Relaxed structures from a DFT study of the reaction H* + H* → H2(g) (recombinative desorption) at two bonded surface atoms (Ga-H and N-H) on otherwise clean GaN(10-10), with one Al atom in the nearest like top site that isn't bonded to the site

They can include metastable forms and reference structures, such as a clean host or a free molecule. Learned potentials proposed many of the starting structures, and made any amorphous part.

A slab (AlGa47H18N48), relaxed in r2SCAN+rVV10 with the first 48 atoms held:
114
Lattice="12.7076 0 0 0 10.3482 0 0 0 22.5" pbc="T T F"
H 0 4.658 6
H 3.177 4.658 6
H 6.354 4.658 6
H 9.531 4.658 6
H 0 9.832 6
H 3.177 9.832 6
H 6.354 9.832 6
H 9.531 9.832 6
H 0 2.281 6.529
H 3.177 2.281 6.529
H 6.354 2.281 6.529
H 9.531 2.281 6.529
H 0 7.455 6.529
H 3.177 7.455 6.529
H 6.354 7.455 6.529
H 9.531 7.455 6.529
Ga 0 0 7.483
Ga 3.177 0 7.483
Ga 6.354 0 7.483
Ga 9.531 0 7.483
N 0 1.949 7.483
N 3.177 1.949 7.483
N 6.354 1.949 7.483
N 9.531 1.949 7.483
Ga 0 5.174 7.483
Ga 3.177 5.174 7.483
Ga 6.354 5.174 7.483
Ga 9.531 5.174 7.483
N 0 7.123 7.483
N 3.177 7.123 7.483
N 6.354 7.123 7.483
N 9.531 7.123 7.483
Ga 1.589 2.587 8.4
Ga 4.765 2.587 8.4
Ga 7.942 2.587 8.4
Ga 11.119 2.587 8.4
N 1.589 4.536 8.4
N 4.765 4.536 8.4
N 7.942 4.536 8.4
N 11.119 4.536 8.4
Ga 1.589 7.761 8.4
Ga 4.765 7.761 8.4
Ga 7.942 7.761 8.4
Ga 11.119 7.761 8.4
N 1.589 9.71 8.4
N 4.765 9.71 8.4
N 7.942 9.71 8.4
N 11.119 9.71 8.4
N 1.597 1.93 10.223
N 4.763 1.922 10.214
N 7.933 1.931 10.225
N 11.121 1.925 10.224
Ga 1.588 5.128 10.243
Ga 4.766 5.139 10.232
Ga 7.943 5.128 10.244
Ga 11.119 5.132 10.249
N 1.589 7.094 10.221
N 4.765 7.101 10.221
N 7.942 7.094 10.221
N 11.12 7.097 10.222
Ga 1.588 10.315 10.243
Ga 4.765 10.31 10.243
Ga 7.943 10.316 10.243
Ga 11.119 10.308 10.246
Ga 0.007 2.586 11.108
Ga 3.2 2.57 11.144
Ga 6.329 2.569 11.142
Ga 9.526 2.584 11.108
Ga 0.001 7.759 11.109
Ga 3.173 7.768 11.102
Ga 6.357 7.771 11.1
Ga 9.531 7.761 11.107
N 0.002 4.523 11.164
N 3.192 4.517 11.156
N 6.341 4.516 11.159
N 9.528 4.522 11.168
N 0.001 9.696 11.162
N 3.174 9.699 11.159
N 6.356 9.7 11.158
N 9.53 9.696 11.161
N 0.03 1.917 13.012
N 3.166 1.939 13.006
N 6.325 1.928 12.998
N 9.534 1.906 13
Ga 3.128 5.11 13.026
Ga 6.388 5.122 13.022
N 0.006 7.07 13.003
N 3.171 7.061 12.997
N 6.354 7.068 12.993
N 9.53 7.076 13
Ga 0.014 5.117 13.098
Ga 9.532 5.127 13.095
Ga -0.001 10.312 13.082
Ga 3.173 10.337 13.077
Ga 6.357 10.332 13.08
Ga 9.531 10.307 13.085
Al 1.602 2.681 13.606
Ga 7.926 2.709 13.629
Ga 11.129 2.72 13.631
Ga 1.591 7.908 13.632
Ga 4.762 7.911 13.595
Ga 7.94 7.903 13.63
Ga 11.123 7.896 13.633
N 1.596 4.433 13.859
N 4.764 4.494 13.86
N 7.934 4.508 13.894
N 11.122 4.511 13.893
N 1.591 9.697 13.887
N 4.763 9.689 13.853
N 7.939 9.692 13.884
N 11.121 9.688 13.885
Ga 4.753 2.52 14.027
H 4.765 4.813 14.829
H 4.745 2.114 15.52

A slab (AlGa47H16N48), relaxed in r2SCAN+rVV10 with the first 48 atoms held:
112
Lattice="12.7076 0 0 0 10.3482 0 0 0 22.5" pbc="T T F"
H 0 4.658 6
H 3.177 4.658 6
H 6.354 4.658 6
H 9.531 4.658 6
H 0 9.832 6
H 3.177 9.832 6
H 6.354 9.832 6
H 9.531 9.832 6
H 0 2.281 6.529
H 3.177 2.281 6.529
H 6.354 2.281 6.529
H 9.531 2.281 6.529
H 0 7.455 6.529
H 3.177 7.455 6.529
H 6.354 7.455 6.529
H 9.531 7.455 6.529
Ga 0 0 7.483
Ga 3.177 0 7.483
Ga 6.354 0 7.483
Ga 9.531 0 7.483
N 0 1.949 7.483
N 3.177 1.949 7.483
N 6.354 1.949 7.483
N 9.531 1.949 7.483
Ga 0 5.174 7.483
Ga 3.177 5.174 7.483
Ga 6.354 5.174 7.483
Ga 9.531 5.174 7.483
N 0 7.123 7.483
N 3.177 7.123 7.483
N 6.354 7.123 7.483
N 9.531 7.123 7.483
Ga 1.589 2.587 8.4
Ga 4.765 2.587 8.4
Ga 7.942 2.587 8.4
Ga 11.119 2.587 8.4
N 1.589 4.536 8.4
N 4.765 4.536 8.4
N 7.942 4.536 8.4
N 11.119 4.536 8.4
Ga 1.589 7.761 8.4
Ga 4.765 7.761 8.4
Ga 7.942 7.761 8.4
Ga 11.119 7.761 8.4
N 1.589 9.71 8.4
N 4.765 9.71 8.4
N 7.942 9.71 8.4
N 11.119 9.71 8.4
N 1.589 1.922 10.22
N 4.764 1.923 10.223
N 7.942 1.923 10.221
N 11.121 1.923 10.223
Ga 1.588 5.133 10.245
Ga 4.766 5.133 10.246
Ga 7.942 5.132 10.246
Ga 11.119 5.133 10.246
N 1.588 7.098 10.221
N 4.765 7.098 10.222
N 7.942 7.097 10.221
N 11.12 7.098 10.222
Ga 1.588 10.306 10.245
Ga 4.765 10.306 10.246
Ga 7.942 10.307 10.246
Ga 11.119 10.306 10.246
Ga 0.001 2.589 11.108
Ga 3.176 2.589 11.108
Ga 6.353 2.587 11.107
Ga 9.531 2.587 11.108
Ga 0.001 7.758 11.11
Ga 3.176 7.758 11.11
Ga 6.354 7.76 11.108
Ga 9.531 7.76 11.108
N -0.001 4.523 11.158
N 3.178 4.523 11.158
N 6.354 4.521 11.162
N 9.531 4.522 11.162
N 0 9.695 11.164
N 3.177 9.695 11.163
N 6.354 9.695 11.163
N 9.531 9.695 11.163
N 0.029 1.914 13.009
N 3.148 1.914 13.009
N 6.35 1.902 12.998
N 9.535 1.902 12.998
N 0.005 7.071 13.002
N 3.172 7.071 13.002
N 6.353 7.077 12.998
N 9.532 7.077 12.998
Ga 0.015 5.118 13.091
Ga 3.162 5.118 13.091
Ga 6.352 5.129 13.087
Ga 9.533 5.129 13.087
Ga -0.001 10.309 13.082
Ga 3.178 10.309 13.082
Ga 6.353 10.304 13.086
Ga 9.531 10.304 13.086
Al 1.589 2.689 13.611
Ga 4.755 2.721 13.631
Ga 7.942 2.722 13.635
Ga 11.129 2.721 13.631
Ga 1.588 7.903 13.637
Ga 4.762 7.895 13.635
Ga 7.942 7.897 13.636
Ga 11.123 7.895 13.635
N 1.589 4.434 13.852
N 4.762 4.512 13.885
N 7.942 4.513 13.888
N 11.123 4.512 13.885
N 1.589 9.695 13.892
N 4.763 9.687 13.887
N 7.942 9.688 13.89
N 11.121 9.687 13.887
